Relaxed structures from a DFT study of the reaction BH3(g) + H* → BH2* + H2(g) (exchange with a surface group; the two bonds swap partners) at a surface Si atom on H-covered Si(001)-2×1, with one Ge atom just under the site

They can include metastable forms and reference structures, such as a clean host or a free molecule. Learned potentials proposed many of the starting structures, and made any amorphous part.

A slab (BGeH49Si111), relaxed in r2SCAN+rVV10 with the first 64 atoms held:
162
Lattice="15.3748 0 0 0 15.3748 0 0 0 25" pbc="T T F"
H 1.922 0.789 6
H 5.766 0.789 6
H 9.609 0.789 6
H 13.453 0.789 6
H 1.922 3.055 6
H 5.766 3.055 6
H 9.609 3.055 6
H 13.453 3.055 6
H 1.922 4.633 6
H 5.766 4.633 6
H 9.609 4.633 6
H 13.453 4.633 6
H 1.922 6.899 6
H 5.766 6.899 6
H 9.609 6.899 6
H 13.453 6.899 6
H 1.922 8.476 6
H 5.766 8.476 6
H 9.609 8.476 6
H 13.453 8.476 6
H 1.922 10.742 6
H 5.766 10.742 6
H 9.609 10.742 6
H 13.453 10.742 6
H 1.922 12.32 6
H 5.766 12.32 6
H 9.609 12.32 6
H 13.453 12.32 6
H 1.922 14.586 6
H 5.766 14.586 6
H 9.609 14.586 6
H 13.453 14.586 6
Si 1.922 1.922 6.968
Si 5.766 1.922 6.968
Si 9.609 1.922 6.968
Si 13.453 1.922 6.968
Si 1.922 5.766 6.968
Si 5.766 5.766 6.968
Si 9.609 5.766 6.968
Si 13.453 5.766 6.968
Si 1.922 9.609 6.968
Si 5.766 9.609 6.968
Si 9.609 9.609 6.968
Si 13.453 9.609 6.968
Si 1.922 13.453 6.968
Si 5.766 13.453 6.968
Si 9.609 13.453 6.968
Si 13.453 13.453 6.968
Si 0 1.922 8.327
Si 3.844 1.922 8.327
Si 7.687 1.922 8.327
Si 11.531 1.922 8.327
Si 0 5.766 8.327
Si 3.844 5.766 8.327
Si 7.687 5.766 8.327
Si 11.531 5.766 8.327
Si 0 9.609 8.327
Si 3.844 9.609 8.327
Si 7.687 9.609 8.327
Si 11.531 9.609 8.327
Si 0 13.453 8.327
Si 3.844 13.453 8.327
Si 7.687 13.453 8.327
Si 11.531 13.453 8.327
Si 3.879 0 9.686
Si 7.656 0 9.685
Si 11.566 0 9.684
Si 15.343 0 9.683
Si 3.871 3.84 9.678
Si 7.662 3.847 9.691
Si 11.559 3.847 9.691
Si 15.343 3.841 9.678
Si 3.869 7.688 9.679
Si 7.654 7.687 9.683
Si 11.565 7.688 9.685
Si 15.339 7.688 9.681
Si 3.873 11.533 9.68
Si 7.663 11.528 9.691
Si 11.559 11.527 9.691
Si 15.345 11.534 9.678
Si 1.923 0 10.957
Si 9.612 0.001 10.959
Si 1.919 3.841 10.955
Si 9.61 3.861 10.989
Si 1.917 7.688 10.956
Si 9.607 7.687 10.961
Si 1.921 11.533 10.956
Si 9.61 11.512 10.989
Si 5.769 0.002 11.13
Si 13.455 -0.001 11.125
Si 5.758 3.83 11.111
Si 13.459 3.837 11.115
Si 5.758 7.69 11.113
Si 13.455 7.687 11.127
Si 5.762 11.542 11.114
Si 13.461 11.538 11.114
Si 1.923 1.921 12.273
Si 9.614 1.922 12.281
Si 1.91 5.764 12.268
Si 9.643 5.801 12.312
Si 1.918 9.611 12.27
Si 9.63 9.572 12.319
Si 1.923 13.454 12.273
Si 9.614 13.453 12.278
Si 5.77 1.923 12.534
Si 13.455 1.92 12.524
Si 5.719 5.755 12.486
Si 13.459 5.751 12.511
Si 5.744 9.619 12.501
Si 13.461 9.624 12.509
Si 5.769 13.454 12.531
Si 13.454 13.453 12.525
Si 0.11 1.921 13.765
Si 3.735 1.922 13.768
Si 7.804 1.919 13.777
Si 11.429 1.922 13.771
Ge 7.731 5.749 13.799
Si 0.104 5.763 13.763
Si 3.719 5.762 13.758
Si 11.465 5.784 13.789
Si 0.107 9.612 13.762
Si 3.729 9.613 13.761
Si 7.749 9.642 13.768
Si 11.465 9.589 13.786
Si 11.426 13.448 13.77
Si 0.11 13.453 13.765
Si 3.735 13.453 13.767
Si 7.802 13.453 13.771
Si 0.718 0 14.986
Si 3.126 0 14.987
Si 0.714 3.844 14.986
Si 3.121 3.843 14.986
Si 8.435 3.813 15.026
Si 10.841 3.849 14.992
Si 0.712 7.688 14.98
Si 3.123 7.688 14.976
Si 8.247 7.725 14.989
Si 0.717 11.531 14.985
Si 3.125 11.532 14.986
Si 8.419 11.54 14.997
Si 10.829 11.52 14.986
Si 8.413 15.371 14.992
Si 10.822 15.373 14.989
Si 11.259 7.689 15.154
H 12.441 7.687 16.077
H 0.182 -0.001 16.379
H 3.662 0 16.38
H 0.178 3.843 16.379
H 7.904 3.81 16.42
H 11.376 3.836 16.384
H 3.662 3.853 16.377
H 0.187 7.688 16.377
H 3.664 7.684 16.368
B 9.574 7.703 16.381
H 0.181 11.53 16.378
H 3.664 11.527 16.378
H 7.88 11.533 16.388
H 11.352 11.535 16.384
H 7.877 15.37 16.385
H 11.357 15.373 16.382
H 9.67 6.658 16.975
H 9.703 8.737 16.986
